Relaxed structures: P6/mmm HfB2(0001) on Aem2 Bi2TeO5(100)

5 cells of HfB2(0001) on 1 of Bi2TeO5(100), with [1-100] along [001]; the film is strained by +5.0% and +1.3% in the plane and −1.1% along its normal. The learned potential PET-MAD placed the film on the substrate, for up to three pairs of terminations. DFT then relaxed up to 6 Å on each side of the interface, with the rest of the substrate held and the rest of the film rigid, and the same atoms of each slab alone.

The interface (40 B, 16 Bi, 20 Hf, 40 O and 8 Te atoms), relaxed in r2SCAN+rVV10:
124
Lattice="5.4944 0 0 2.7472 8.2197 0 0 0 50.4" pbc="T T F"
O 1.599 2.393 6.995
O 7.108 5.812 6.998
Bi 5.737 4.11 7.579
Te 2.973 1.324 7.692
Te 2.977 6.899 7.69
O 4.063 2.601 8.534
O 4.079 5.635 8.536
O 2.122 0.672 9.224
O 7.615 7.555 9.217
O 6.392 4.103 9.516
Bi 2.832 4.109 10.556
Bi 5.724 1.394 10.681
Bi 5.723 6.827 10.682
O 1.771 2.643 11.733
O 7.265 5.577 11.733
O 1.351 0 11.942
O 4.098 0 11.942
O 4.518 2.643 12.152
O 4.518 5.577 12.152
Bi 2.979 1.397 13.205
Bi 2.979 6.823 13.205
Bi 5.573 4.11 13.33
O 3.633 4.11 14.351
O 4.872 0.735 14.673
O 4.872 7.485 14.673
O 1.323 2.611 15.354
O 6.817 5.608 15.354
Te 5.772 1.31 16.198
Te 5.772 6.91 16.198
Bi 2.903 4.11 16.28
O 4.426 2.386 16.945
O 4.426 5.833 16.945
O 1.679 2.386 18.46
O 7.174 5.833 18.46
Bi 5.65 4.11 19.125
Te 3.025 1.31 19.207
Te 3.025 6.91 19.207
O 4.07 2.611 20.052
O 4.07 5.608 20.052
O 2.125 0.735 20.732
O 7.62 7.485 20.732
O 6.38 4.11 21.054
Bi 2.825 4.11 22.075
Bi 5.727 1.397 22.201
Bi 5.727 6.823 22.201
O 1.771 2.643 23.254
O 7.265 5.577 23.254
O 1.351 0 23.463
O 4.098 0 23.463
O 4.409 2.695 23.531
O 4.584 5.697 23.795
Bi 3.002 1.484 24.632
Bi 2.958 6.785 24.668
Bi 5.506 4.047 25.026
O 3.426 4.194 25.72
O 5.347 1.756 25.924
O 3.872 7.724 26.959
O 6.29 4.638 27.157
Te 0.582 1.156 27.547
O 2.276 2.025 27.453
Bi 2.691 4.157 27.672
Te 6.055 7.236 29.431
O 3.217 2.364 30.511
O 3.279 5.45 30.538
Hf 4.164 0.716 31.586
Hf 4.158 3.881 31.59
Hf 7.018 5.579 31.636
Hf 4.182 7.066 31.579
Hf 1.529 2.267 31.654
B 0.539 0.605 33.29
B 2.366 0.616 33.269
B 5.101 2.266 33.276
B 2.374 3.906 33.306
B 6.032 3.911 33.314
B 5.101 5.548 33.271
B 6.031 7.207 33.292
B 7.856 7.199 33.259
B 3.288 2.264 33.384
B 3.285 5.54 33.385
Hf 4.202 0.612 35.02
Hf 1.443 2.252 35.026
Hf 4.205 3.909 35.046
Hf 6.94 5.559 35.024
Hf 4.197 7.191 35.025
B 0.539 0.617 36.733
B 2.361 0.617 36.733
B 3.286 2.261 36.733
B 5.108 2.261 36.733
B 2.361 3.905 36.733
B 6.033 3.905 36.733
B 3.286 5.549 36.733
B 5.108 5.549 36.733
B 6.033 7.193 36.733
B 7.855 7.193 36.733
Hf 4.196 0.616 38.452
Hf 1.449 2.26 38.452
Hf 4.196 3.904 38.452
Hf 6.944 5.548 38.452
Hf 4.196 7.192 38.452
B 0.539 0.615 40.149
B 2.36 0.616 40.15
B 3.287 2.259 40.149
B 5.107 2.26 40.15
B 2.36 3.904 40.15
B 6.034 3.903 40.149
B 3.287 5.547 40.149
B 5.107 5.548 40.15
B 6.034 7.191 40.149
B 7.855 7.191 40.15
Hf 4.196 0.614 41.887
Hf 1.448 2.258 41.887
Hf 4.196 3.902 41.887
Hf 6.943 5.546 41.887
Hf 4.196 7.19 41.887
B 0.55 0.616 43.438
B 2.352 0.613 43.435
B 3.297 2.26 43.438
B 5.099 2.257 43.435
B 2.352 3.901 43.435
B 6.045 3.904 43.438
B 3.298 5.548 43.438
B 5.099 5.545 43.435
B 6.045 7.192 43.438
B 7.846 7.189 43.435

The strained slab of P6/mmm HfB2(0001) alone (40 B and 20 Hf atoms), relaxed in r2SCAN+rVV10:
60
Lattice="5.4944 0 0 2.7472 8.2197 0 0 0 25.6" pbc="T T F"
Hf 4.184 0.617 6.92
Hf 1.437 2.261 6.92
Hf 4.184 3.905 6.92
Hf 6.932 5.549 6.92
Hf 4.184 7.192 6.92
B 0.528 0.616 8.561
B 2.347 0.618 8.561
B 3.275 2.26 8.561
B 5.094 2.262 8.561
B 2.347 3.906 8.561
B 6.022 3.904 8.561
B 3.275 5.548 8.561
B 5.094 5.55 8.561
B 6.022 7.191 8.561
B 7.841 7.194 8.561
Hf 4.184 0.617 10.28
Hf 1.437 2.261 10.28
Hf 4.184 3.905 10.28
Hf 6.932 5.549 10.28
Hf 4.184 7.192 10.28
B 0.526 0.617 11.989
B 2.348 0.617 11.989
B 3.274 2.261 11.989
B 5.096 2.261 11.989
B 2.348 3.905 11.989
B 6.021 3.905 11.989
B 3.274 5.549 11.989
B 5.096 5.549 11.989
B 6.021 7.193 11.989
B 7.843 7.193 11.989
Hf 4.184 0.616 13.708
Hf 1.437 2.26 13.708
Hf 4.184 3.904 13.708
Hf 6.931 5.548 13.708
Hf 4.184 7.192 13.708
B 0.527 0.615 15.405
B 2.348 0.616 15.406
B 3.274 2.259 15.405
B 5.095 2.26 15.406
B 2.348 3.904 15.406
B 6.021 3.903 15.405
B 3.274 5.547 15.405
B 5.095 5.548 15.406
B 6.021 7.191 15.405
B 7.842 7.191 15.406
Hf 4.183 0.614 17.143
Hf 1.436 2.258 17.143
Hf 4.183 3.902 17.143
Hf 6.93 5.546 17.143
Hf 4.183 7.19 17.143
B 0.538 0.616 18.694
B 2.339 0.613 18.692
B 3.285 2.26 18.694
B 5.086 2.257 18.692
B 2.339 3.901 18.692
B 6.032 3.904 18.694
B 3.285 5.548 18.694
B 5.086 5.545 18.692
B 6.032 7.192 18.694
B 7.833 7.189 18.692
